Relaxed structures: Ba2PI

One point defect at a time was put into Ba2PI: P vacancy; P-on-I antisite; Ba vacancy. The perfect cell has 28 atoms. Its lattice was held, and the atoms relaxed.

Ba2PI (R-3m), relaxed in r2SCAN:
{"group": "R-3m", "cell": {"a": 4.757, "c": 24.984}, "sites": [["Ba", "6c", 0, 0, 0.267], ["I", "3b", 0, 0, 0.5], ["P", "3a", 0, 0, 0]]}

Ba2PI (R-3m), relaxed in r2SCAN+D4:
{"group": "R-3m", "cell": {"a": 4.742, "c": 24.855}, "sites": [["Ba", "6c", 0, 0, 0.2667], ["I", "3b", 0, 0, 0.5], ["P", "3a", 0, 0, 0]]}

A neutral P vacancy in Ba2PI (R-3m), 28-atom cell, relaxed in r2SCAN:
{"group": "R-3", "cell": {"a": 12.587, "c": 24.984}, "sites": [["Ba", "6c", 0, 0, 0.2671], ["Ba", "18f", 0.0477, 0.81, 0.4006], ["Ba", "18f", 0.0494, 0.8029, 0.9324], ["I", "3b", 0, 0, 0.5], ["I", "18f", 0.0475, 0.811, 0.1662], ["P", "18f", 0.0495, 0.8087, 0.6666]]}

A neutral P vacancy in Ba2PI (R-3m), 28-atom cell, relaxed in PBEsol:
{"group": "R-3", "cell": {"a": 12.37, "c": 24.559}, "sites": [["Ba", "6c", 0, 0, 0.2663], ["Ba", "18f", 0.0479, 0.81, 0.4014], ["Ba", "18f", 0.0493, 0.8033, 0.9318], ["I", "3b", 0, 0, 0.5], ["I", "18f", 0.0471, 0.8105, 0.1661], ["P", "18f", 0.0498, 0.8088, 0.6666]]}

A neutral P vacancy in Ba2PI (R-3m), 28-atom cell, relaxed in r2SCAN+D4:
{"group": "R-3", "cell": {"a": 12.546, "c": 24.855}, "sites": [["Ba", "6c", 0, 0, 0.2669], ["Ba", "18f", 0.0478, 0.2378, 0.4008], ["Ba", "18f", 0.0493, 0.2459, 0.9323], ["I", "3b", 0, 0, 0.5], ["I", "18f", 0.0474, 0.2365, 0.1662], ["P", "18f", 0.0496, 0.2409, 0.6666]]}

A neutral P-on-I antisite in Ba2PI (R-3m), 28-atom cell, spin-polarized, relaxed in r2SCAN:
{"group": "R-3", "cell": {"a": 12.587, "c": 24.984}, "sites": [["Ba", "6c", 0, 0, 0.2336], ["Ba", "18f", 0.0453, 0.8165, 0.9035], ["Ba", "18f", 0.0487, 0.8095, 0.434], ["I", "18f", 0.0471, 0.8106, 0.6666], ["P", "3a", 0, 0, 0], ["P", "3b", 0, 0, 0.5], ["P", "18f", 0.044, 0.8057, 0.1679]]}

A neutral P-on-I antisite in Ba2PI (R-3m), 28-atom cell, spin-polarized, relaxed in PBEsol:
{"group": "R-3", "cell": {"a": 12.37, "c": 24.559}, "sites": [["Ba", "6c", 0, 0, 0.2341], ["Ba", "18f", 0.0441, 0.8173, 0.9061], ["Ba", "18f", 0.0494, 0.8095, 0.4331], ["I", "18f", 0.0462, 0.8116, 0.6666], ["P", "3a", 0, 0, 0], ["P", "3b", 0, 0, 0.5], ["P", "18f", 0.0418, 0.8038, 0.1681]]}

A neutral P-on-I antisite in Ba2PI (R-3m), 28-atom cell, spin-polarized, relaxed in r2SCAN+D4:
{"group": "R-3", "cell": {"a": 12.546, "c": 24.855}, "sites": [["Ba", "6c", 0, 0, 0.2661], ["Ba", "18f", 0.0448, 0.2278, 0.4042], ["Ba", "18f", 0.049, 0.2395, 0.9337], ["I", "18f", 0.0472, 0.2363, 0.1665], ["P", "3a", 0, 0, 0], ["P", "3b", 0, 0, 0.5], ["P", "18f", 0.0433, 0.2384, 0.6681]]}

A neutral Ba vacancy in Ba2PI (R-3m), 28-atom cell, spin-polarized, relaxed in r2SCAN:
{"group": "R3", "cell": {"a": 12.587, "c": 24.984}, "sites": [["Ba", "3a", 0, 0, 0.7319], ["Ba", "9b", 0.0475, 0.8096, 0.3997], ["Ba", "9b", 0.0477, 0.8075, 0.932], ["Ba", "9b", 0.1428, 0.427, 0.2658], ["Ba", "9b", 0.151, 0.4308, 0.7348], ["I", "3a", 0, 0, 0.4998], ["I", "9b", 0.0504, 0.8052, 0.1649], ["I", "9b", 0.143, 0.4299, 0.4995], ["P", "3a", 0, 0, 0.9981], ["P", "9b", 0.0471, 0.8093, 0.6656], ["P", "9b", 0.1329, 0.4155, 0.0057]]}

A neutral Ba vacancy in Ba2PI (R-3m), 28-atom cell, spin-polarized, relaxed in PBEsol:
{"group": "R3", "cell": {"a": 12.37, "c": 24.559}, "sites": [["Ba", "3a", 0, 0, 0.7327], ["Ba", "9b", 0.0474, 0.8103, 0.4], ["Ba", "9b", 0.0485, 0.8078, 0.9313], ["Ba", "9b", 0.1419, 0.4267, 0.2651], ["Ba", "9b", 0.1511, 0.4304, 0.7356], ["I", "3a", 0, 0, 0.4998], ["I", "9b", 0.0514, 0.8052, 0.1651], ["I", "9b", 0.1437, 0.43, 0.4994], ["P", "3a", 0, 0, 0.9977], ["P", "9b", 0.0467, 0.8093, 0.6655], ["P", "9b", 0.1312, 0.4133, 0.0059]]}

A neutral Ba vacancy in Ba2PI (R-3m), 28-atom cell, spin-polarized, relaxed in r2SCAN+D4:
{"group": "R3", "cell": {"a": 12.546, "c": 24.855}, "sites": [["Ba", "3a", 0, 0, 0.2679], ["Ba", "9b", 0.0494, 0.2399, 0.4012], ["Ba", "9b", 0.0531, 0.2357, 0.9317], ["Ba", "9b", 0.1408, 0.7145, 0.7349], ["Ba", "9b", 0.1426, 0.714, 0.2667], ["I", "3a", 0, 0, 0.5002], ["I", "9b", 0.0467, 0.2369, 0.1672], ["I", "9b", 0.1397, 0.7166, 0.5014], ["P", "3a", 0, 0, 0.0021], ["P", "9b", 0.0504, 0.2504, 0.6611], ["P", "9b", 0.1428, 0.714, 0.0011]]}
